Relaxed structures: R-3 TiNb3O6(11-20) on C2/c LaNbO4(110)

1 cell of TiNb3O6(11-20) on 2 of LaNbO4(110), with [1-10-1] along [1-10]; the film is strained by +5.0% and −4.1% in the plane and +0.3% along its normal. The learned potential PET-MAD placed the film on the substrate, for up to three pairs of terminations. DFT then relaxed up to 6 Å on each side of the interface, with the rest of the substrate held and the rest of the film rigid, and the same atoms of each slab alone.

The interface (16 La, 52 Nb, 136 O and 12 Ti atoms), relaxed in r2SCAN+rVV10:
216
Lattice="-2.3922 6.3679 0 -7.9931 -6.3679 0 0 0 60.48" pbc="T T F"
O -6.282 0.055 7.709
O -1.09 0.055 7.709
La -7.844 -1.843 8.033
La -2.652 -1.843 8.033
O -7.003 -4.028 8.345
O -4.203 2.34 8.345
O -4.345 -3.375 8.636
O -1.544 2.993 8.636
Nb -8.115 -5.416 8.972
Nb -5.315 0.952 8.972
O -9.17 -0.371 9.288
O -3.977 -0.371 9.288
O -6.664 -1.847 9.942
O -3.864 4.521 9.942
Nb -5.448 -3.285 10.156
Nb -2.648 3.083 10.156
O -6.377 1.132 10.56
O -1.185 1.132 10.56
O -6.517 -4.54 11.109
O -3.716 1.827 11.109
O -4.268 -2.556 11.385
O -1.468 3.812 11.385
La -8.078 -0.455 11.508
La -2.885 -0.455 11.508
La -8.27 -4.162 12.785
La -5.47 2.206 12.785
O -6.851 -2.099 12.862
O -4.051 4.269 12.862
O -9.732 -0.103 13.292
O -4.54 -0.103 13.292
O -7.136 0.564 13.615
O -1.943 0.564 13.615
Nb -5.674 -1.409 14.116
Nb -2.874 4.959 14.116
O -4.497 -2.82 14.354
O -1.697 3.548 14.354
O -7.055 -4.227 14.911
O -4.255 2.141 14.911
Nb -8.27 0.73 15.149
Nb -3.078 0.73 15.149
O -6.809 -1.243 15.65
O -1.616 -1.243 15.65
O -9.405 -0.576 15.973
O -4.212 -0.576 15.973
O -7.094 1.42 16.403
O -1.901 1.42 16.403
La -8.475 -2.885 16.48
La -5.674 3.483 16.48
La -5.878 -0.205 17.775
La -0.686 -0.205 17.775
O -7.259 -4.51 17.852
O -4.459 1.858 17.852
O -4.948 -2.515 18.282
O -2.147 3.853 18.282
O -7.544 -1.848 18.604
O -2.352 -1.847 18.604
Nb -6.082 -3.82 19.105
Nb -3.282 2.548 19.105
O -7.298 1.137 19.344
O -2.105 1.137 19.344
O -9.856 -0.271 19.9
O -4.663 -0.271 19.9
Nb -8.679 -1.682 20.139
Nb -3.486 -1.682 20.139
O -7.217 -3.654 20.64
O -4.417 2.714 20.64
O -4.621 -2.987 20.962
O -1.82 3.381 20.962
O -7.502 -0.992 21.392
O -2.309 -0.992 21.392
La -6.078 1.062 21.467
La -0.896 1.085 21.486
La -3.497 3.755 22.75
La -6.269 -2.654 22.763
O -4.94 -0.574 22.839
O -10.062 -0.525 22.895
O -2.748 1.446 22.98
O -7.769 1.377 23.335
O -8.078 -4.095 23.619
O -5.171 2.099 23.734
Nb -3.75 0.234 24.031
Nb -8.86 0.071 24.178
O -2.609 -1.248 24.285
O -7.684 -1.4 24.374
O -2.332 3.822 24.919
O -5.115 -2.879 25.057
Nb -1.048 2.475 25.246
Nb -6.323 2.01 25.283
O -4.936 0.242 25.538
O -7.67 -5.913 25.583
O -2.294 1.11 25.675
O -7.473 0.679 25.948
La -1.359 -0.998 26.181
La -6.393 -1.434 26.32
O -8.054 -3.151 26.623
O -5.478 2.615 26.836
O -3.098 3.698 27.86
O -3.272 -1.43 28.011
Nb -4.859 3.163 28.687
O -0.966 0.117 29.019
O -4.06 1.281 29.546
Nb -2.591 4.542 29.521
Nb -2.86 -0.617 29.693
O -6.428 2.235 29.819
O -1.479 2.885 30.138
Ti -0.596 1.279 30.511
O -4.669 -0.986 30.691
Ti -5.693 0.69 30.658
O -10.002 -0.578 31.073
Nb -3.312 2.488 31.103
Nb -3.595 -2.668 31.314
O -2.046 0.595 31.427
O -7.211 0.312 31.68
O -7.419 -4.582 31.932
O -5.042 1.811 32.025
Nb -3.707 5.027 32.097
Nb -8.897 0.059 32.76
O -2.711 3.333 32.849
O -5.105 -3.098 32.874
O -3.029 -1.643 33.114
O -8.17 -1.812 33.476
Nb -6.628 1.395 33.469
Nb -6.874 -3.704 33.694
O -2.59 5.723 33.826
O -5.544 -0.302 34.059
Ti -4.421 -1.784 34.371
Ti -1.813 3.771 34.418
O -8.678 -4.086 34.739
O -6.031 2.613 34.976
Nb -7.356 -0.685 35.079
Nb -7.594 -5.774 35.334
O -6.064 -2.575 35.313
O -3.227 3.579 35.65
O -9.128 -1.309 35.918
O -3.508 -1.38 35.968
Nb -7.715 1.918 36.029
Nb -4.907 3.255 36.724
O -1.1 0.11 36.84
O -6.72 0.18 36.79
O -7.008 -4.766 37.099
O -4.17 1.377 37.438
Nb -2.634 4.577 37.421
Nb -2.875 -0.512 37.676
O -6.592 2.565 37.773
O -1.547 2.891 38.015
Ti -8.417 -4.968 38.333
Ti -5.81 0.587 38.381
O -4.681 -0.902 38.701
O -10.027 -0.571 38.939
Nb -3.36 2.498 39.041
Nb -3.597 -2.59 39.296
O -2.067 0.61 39.275
O -7.224 0.395 39.612
O -7.505 -4.564 39.93
O -5.131 1.875 39.88
Nb -3.719 5.102 39.991
Nb -8.903 0.071 40.687
O -5.097 -3.074 40.802
O -2.724 3.363 40.752
O -3.011 -1.582 41.061
O -8.166 -1.807 41.4
Nb -6.63 1.393 41.383
Nb -6.872 -3.696 41.638
O -2.596 5.749 41.735
O -5.543 -0.293 41.977
Ti -4.421 -1.784 42.296
Ti -1.813 3.771 42.343
O -8.678 -4.086 42.663
O -6.031 2.613 42.901
Nb -7.356 -0.685 43.003
O -6.064 -2.575 43.237
Nb -7.594 -5.774 43.258
O -3.227 3.579 43.574
O -9.128 -1.309 43.843
O -3.508 -1.38 43.892
Nb -7.715 1.918 43.954
Nb -4.907 3.255 44.649
O -6.72 0.18 44.714
O -1.1 0.11 44.764
O -7.008 -4.766 45.023
Nb -2.634 4.577 45.345
O -4.17 1.377 45.362
Nb -2.875 -0.512 45.6
O -6.592 2.565 45.698
O -1.547 2.891 45.939
Ti -8.417 -4.968 46.258
Ti -5.81 0.587 46.305
O -4.681 -0.902 46.626
O -10.032 -0.561 46.861
Nb -3.356 2.501 46.977
Nb -3.592 -2.589 47.192
O -2.066 0.618 47.201
O -7.2 0.455 47.575
O -5.124 1.888 47.806
O -7.528 -4.565 47.861
Nb -3.731 5.113 47.906
O -5.182 -3.049 48.634
Nb -8.904 0.134 48.621
O -2.8 3.378 48.743
O -3.045 -1.519 48.988
O -8.143 -1.795 49.24
Nb -6.64 1.456 49.365
Nb -6.917 -3.721 49.593
O -2.628 5.748 49.617
Ti -4.56 -1.923 50.001
O -5.595 -0.254 49.976
Ti -1.612 3.879 50.129
O -8.753 -4.135 50.552
O -6.176 2.901 50.856
Nb -7.37 -0.604 51.034
Nb -7.611 -5.778 51.219
O -6.173 -2.502 51.172
O -9.239 -1.375 51.643
Nb -7.769 1.965 51.935
O -6.82 0.394 52.58
O -7.073 -4.85 52.816

The strained slab of R-3 TiNb3O6(11-20) alone (36 Nb, 72 O and 12 Ti atoms), relaxed in r2SCAN+rVV10:
120
Lattice="-2.3922 6.3679 0 -7.9931 -6.3679 0 0 0 38.4" pbc="T T F"
O -3.153 3.578 6.719
O -3.444 -1.662 6.975
Nb -4.832 3.138 7.62
O -1.015 0.139 7.925
Nb -2.655 4.556 8.3
O -4.057 1.233 8.416
Nb -2.891 -0.676 8.505
O -6.435 2.18 8.716
O -1.504 2.889 8.986
Ti -0.643 1.274 9.401
Ti -5.683 0.641 9.548
O -4.646 -1.016 9.607
O -10.019 -0.609 9.927
Nb -3.315 2.466 9.951
Nb -3.589 -2.707 10.193
O -2.07 0.591 10.329
O -7.209 0.265 10.556
O -7.42 -4.614 10.802
O -5.033 1.78 10.906
Nb -3.712 5.009 10.94
Nb -8.905 0.024 11.614
O -5.106 -3.133 11.736
O -2.714 3.325 11.689
O -3.022 -1.678 11.981
O -8.175 -1.848 12.341
Nb -6.632 1.358 12.335
Nb -6.877 -3.738 12.558
O -2.594 5.692 12.685
O -5.548 -0.337 12.921
Ti -4.425 -1.819 13.232
Ti -1.817 3.737 13.279
O -8.681 -4.12 13.6
O -6.035 2.578 13.837
Nb -7.36 -0.72 13.94
Nb -7.598 -5.808 14.195
O -6.068 -2.609 14.174
O -3.231 3.545 14.511
O -3.512 -1.415 14.828
O -9.132 -1.343 14.779
Nb -7.719 1.883 14.89
Nb -4.911 3.221 15.585
O -6.724 0.145 15.651
O -1.104 0.076 15.701
O -7.011 -4.8 15.96
O -4.174 1.342 16.299
Nb -2.638 4.543 16.281
Nb -2.879 -0.546 16.537
O -6.596 2.531 16.634
O -1.551 2.857 16.876
Ti -8.421 -5.003 17.194
Ti -5.814 0.553 17.241
O -4.685 -0.936 17.562
O -10.031 -0.605 17.799
Nb -3.364 2.464 17.902
O -2.071 0.575 18.136
Nb -3.601 -2.624 18.157
O -7.228 0.361 18.473
O -5.135 1.841 18.741
O -7.509 -4.599 18.791
Nb -3.723 5.067 18.852
Nb -8.907 0.037 19.547
O -2.728 3.329 19.613
O -5.101 -3.108 19.663
O -3.015 -1.616 19.922
Nb -6.634 1.359 20.244
O -8.17 -1.842 20.261
Nb -6.876 -3.73 20.499
O -2.6 5.715 20.596
O -5.547 -0.327 20.838
Ti -4.425 -1.819 21.157
Ti -1.817 3.737 21.204
O -8.681 -4.12 21.524
O -6.035 2.578 21.762
Nb -7.36 -0.72 21.864
Nb -7.598 -5.808 22.119
O -6.068 -2.609 22.098
O -3.231 3.545 22.435
O -9.132 -1.343 22.703
O -3.512 -1.415 22.753
Nb -7.719 1.883 22.814
Nb -4.911 3.221 23.51
O -6.724 0.145 23.575
O -1.104 0.076 23.625
O -7.011 -4.8 23.884
O -4.174 1.342 24.223
Nb -2.638 4.543 24.206
Nb -2.879 -0.546 24.461
O -6.596 2.531 24.558
O -1.551 2.857 24.8
Ti -8.421 -5.003 25.119
Ti -5.814 0.553 25.166
O -4.685 -0.936 25.486
O -10.036 -0.595 25.722
Nb -3.36 2.466 25.837
Nb -3.596 -2.624 26.053
O -2.07 0.583 26.062
O -7.204 0.421 26.436
O -7.532 -4.599 26.722
O -5.128 1.854 26.666
Nb -3.735 5.079 26.766
O -5.186 -3.083 27.495
Nb -8.907 0.1 27.482
O -2.804 3.344 27.603
O -3.049 -1.554 27.849
O -8.147 -1.829 28.101
Nb -6.644 1.422 28.226
Nb -6.92 -3.755 28.454
O -2.632 5.714 28.478
O -5.599 -0.288 28.837
Ti -4.564 -1.957 28.862
Ti -1.616 3.845 28.99
O -8.757 -4.17 29.412
O -6.18 2.867 29.717
Nb -7.374 -0.639 29.895
O -6.177 -2.536 30.033
Nb -7.615 -5.812 30.08
O -9.243 -1.409 30.504
Nb -7.773 1.931 30.796
O -6.824 0.36 31.441
O -7.077 -4.885 31.677
